Relaxed structures: P63/mmc Hf(10-10) on Pbca HfO2(001)

3 cells of Hf(10-10) on 1 of HfO2(001), with [0001] along [100]; the film is strained by +4.4% and +0.3% in the plane and −1.5% along its normal. The learned potential PET-MAD placed the film on the substrate, for up to three pairs of terminations. DFT then relaxed up to 6 Å on each side of the interface, with the rest of the substrate held and the rest of the film rigid, and the same atoms of each slab alone.

The interface (58 Hf and 56 O atoms), relaxed in r2SCAN+rVV10:
114
Lattice="5.037 0 0 0 9.9676 0 0 0 44.8" pbc="T T F"
O 2.62 4.955 7.048
O 4.933 9.943 7.051
O 0.306 2.807 7.312
O 2.214 7.791 7.311
Hf 3.788 3.776 8.075
Hf 3.769 8.76 8.077
Hf 1.555 6.196 8.25
Hf 0.967 1.214 8.251
O 2.897 2.089 8.658
O 4.663 7.073 8.657
O 0.092 4.8 9.375
O 2.43 9.782 9.376
O 2.598 4.78 9.554
O 4.961 9.766 9.554
O 0.425 2.192 10.013
O 2.095 7.175 10.012
Hf 3.688 1.139 10.527
Hf 3.872 6.123 10.524
Hf 1.298 3.841 10.909
Hf 1.223 8.825 10.909
O 3.108 2.874 11.405
O 4.449 7.86 11.405
O 2.475 0.21 11.955
O 0.046 5.194 11.954
O 4.986 0.265 12.125
O 2.572 5.249 12.124
O 0.662 2.902 12.705
O 1.856 7.885 12.705
Hf 3.807 3.836 13.167
Hf 3.749 8.819 13.167
Hf 1.288 1.148 13.533
Hf 1.23 6.132 13.533
O 3.181 2.082 13.995
O 4.375 7.066 13.995
O 2.506 4.749 14.592
O 0.012 9.733 14.592
O 5.025 4.749 14.715
O 2.531 9.733 14.715
O 0.662 2.082 15.312
O 1.856 7.066 15.312
Hf 3.807 1.148 15.774
Hf 3.749 6.132 15.774
Hf 1.288 3.836 16.14
Hf 1.23 8.819 16.14
O 3.181 2.902 16.602
O 4.375 7.885 16.602
O 2.506 0.234 17.199
O 0.012 5.218 17.199
O 5.025 0.234 17.322
O 2.531 5.218 17.322
O 0.662 2.902 17.919
O 1.856 7.885 17.919
Hf 3.807 3.836 18.381
Hf 3.749 8.819 18.381
Hf 1.288 1.148 18.747
Hf 1.23 6.132 18.747
O 3.181 2.082 19.209
O 4.375 7.066 19.209
O 2.498 4.754 19.799
O 0.021 9.725 19.809
O 5.021 4.752 19.948
O 2.537 9.734 19.95
O 0.665 2.095 20.53
O 1.864 7.069 20.534
Hf 3.816 1.165 20.982
Hf 3.741 6.115 21.005
Hf 1.292 3.861 21.364
Hf 1.243 8.804 21.375
O 3.183 2.932 21.738
O 4.391 7.852 21.852
O 2.507 0.225 22.443
O 5.036 0.229 22.504
O 2.523 5.245 22.538
O 0.021 5.257 22.468
O 0.668 2.918 23.154
O 1.85 7.901 23.219
Hf 3.766 8.848 23.536
Hf 3.786 3.85 23.56
Hf 1.288 1.198 23.932
Hf 1.166 6.109 24.095
O 3.186 2.038 24.226
O 4.372 7.207 24.674
O 2.382 4.613 24.957
O 4.922 0.017 25.091
Hf 3.71 1.655 26.167
Hf 3.851 5.507 26.242
Hf 3.877 8.503 26.46
Hf 1.168 3.745 26.595
Hf 1.251 0.285 26.938
Hf 1.214 6.998 27.37
Hf 3.732 3.585 28.74
Hf 3.775 0.222 28.926
Hf 3.705 6.886 29.065
Hf 1.238 1.958 29.634
Hf 1.198 5.159 29.713
Hf 1.232 8.604 29.801
Hf 3.735 1.908 31.62
Hf 3.735 5.231 31.62
Hf 3.735 8.553 31.62
Hf 1.216 0.247 32.468
Hf 1.216 3.57 32.468
Hf 1.216 6.892 32.468
Hf 3.73 0.247 34.341
Hf 3.73 3.57 34.341
Hf 3.73 6.892 34.341
Hf 1.214 1.907 35.192
Hf 1.214 5.23 35.192
Hf 1.214 8.552 35.192
Hf 3.735 1.905 36.992
Hf 3.735 5.228 36.992
Hf 3.735 8.55 36.992
Hf 1.216 0.242 37.795
Hf 1.216 3.565 37.795
Hf 1.216 6.887 37.795

The slab of Pbca HfO2(001) alone (28 Hf and 56 O atoms), relaxed in r2SCAN+rVV10:
84
Lattice="5.037 0 0 0 9.9676 0 0 0 32" pbc="T T F"
O 2.62 4.955 7.092
O 4.933 9.943 7.094
O 0.306 2.807 7.356
O 2.214 7.791 7.355
Hf 3.788 3.776 8.119
Hf 3.769 8.76 8.121
Hf 0.967 1.214 8.294
Hf 1.555 6.196 8.293
O 2.897 2.089 8.702
O 4.663 7.073 8.701
O 0.092 4.8 9.418
O 2.43 9.782 9.42
O 2.598 4.78 9.597
O 4.961 9.766 9.598
O 0.425 2.192 10.056
O 2.095 7.175 10.055
Hf 3.688 1.139 10.57
Hf 3.872 6.123 10.568
Hf 1.298 3.841 10.953
Hf 1.223 8.825 10.953
O 3.108 2.874 11.449
O 4.449 7.86 11.448
O 2.475 0.21 11.999
O 0.046 5.194 11.998
O 4.986 0.265 12.168
O 2.572 5.249 12.168
O 0.662 2.902 12.749
O 1.856 7.885 12.749
Hf 3.807 3.836 13.211
Hf 3.749 8.819 13.211
Hf 1.288 1.148 13.576
Hf 1.23 6.132 13.576
O 3.181 2.082 14.039
O 4.375 7.066 14.039
O 2.506 4.749 14.636
O 0.012 9.733 14.636
O 5.025 4.749 14.758
O 2.531 9.733 14.758
O 0.662 2.082 15.356
O 1.856 7.066 15.356
Hf 3.807 1.148 15.818
Hf 3.749 6.132 15.818
Hf 1.288 3.836 16.183
Hf 1.23 8.819 16.183
O 3.181 2.902 16.645
O 4.375 7.885 16.645
O 2.506 0.234 17.243
O 0.012 5.218 17.243
O 5.025 0.234 17.365
O 2.531 5.218 17.365
O 0.662 2.902 17.962
O 1.856 7.885 17.962
Hf 3.807 3.836 18.424
Hf 3.749 8.819 18.424
Hf 1.288 1.148 18.79
Hf 1.23 6.132 18.79
O 3.181 2.082 19.252
O 4.375 7.066 19.252
O 2.462 4.715 19.831
O 0.057 9.699 19.831
O 4.987 4.771 20.001
O 2.568 9.755 20.001
O 0.597 2.105 20.557
O 1.921 7.089 20.557
Hf 3.814 1.145 21.051
Hf 3.741 6.129 21.051
Hf 1.168 3.848 21.425
Hf 1.351 8.832 21.425
O 2.95 2.798 21.939
O 4.605 7.782 21.938
O 0.084 0.207 22.404
O 2.435 5.191 22.404
O 2.614 0.188 22.567
O 4.942 5.172 22.566
O 0.388 2.904 23.298
O 2.131 7.888 23.298
Hf 3.483 3.773 23.71
Hf 4.073 8.757 23.71
Hf 1.271 1.21 23.877
Hf 1.247 6.193 23.877
O 2.845 2.159 24.62
O 4.71 7.143 24.619
O 0.131 0.013 24.904
O 2.387 4.996 24.904

The strained slab of P63/mmc Hf(10-10) alone (30 Hf atoms), relaxed in r2SCAN+rVV10:
30
Lattice="5.037 0 0 0 9.9676 0 0 0 25.6" pbc="T T F"
Hf 3.569 2.074 7.048
Hf 3.568 5.399 7.047
Hf 3.569 8.721 7.047
Hf 1.05 0.413 7.83
Hf 1.051 3.737 7.831
Hf 1.05 7.059 7.831
Hf 3.568 0.414 9.662
Hf 3.569 3.738 9.661
Hf 3.568 7.06 9.662
Hf 1.049 2.075 10.476
Hf 1.05 5.398 10.477
Hf 1.05 8.721 10.477
Hf 3.57 2.076 12.375
Hf 3.57 5.399 12.375
Hf 3.57 8.721 12.375
Hf 1.051 0.415 13.223
Hf 1.051 3.738 13.223
Hf 1.051 7.06 13.223
Hf 3.564 0.415 15.096
Hf 3.564 3.738 15.096
Hf 3.564 7.06 15.096
Hf 1.048 2.075 15.947
Hf 1.048 5.398 15.947
Hf 1.048 8.72 15.947
Hf 3.57 2.073 17.746
Hf 3.57 5.396 17.746
Hf 3.57 8.718 17.746
Hf 1.05 0.41 18.55
Hf 1.05 3.733 18.55
Hf 1.05 7.055 18.55
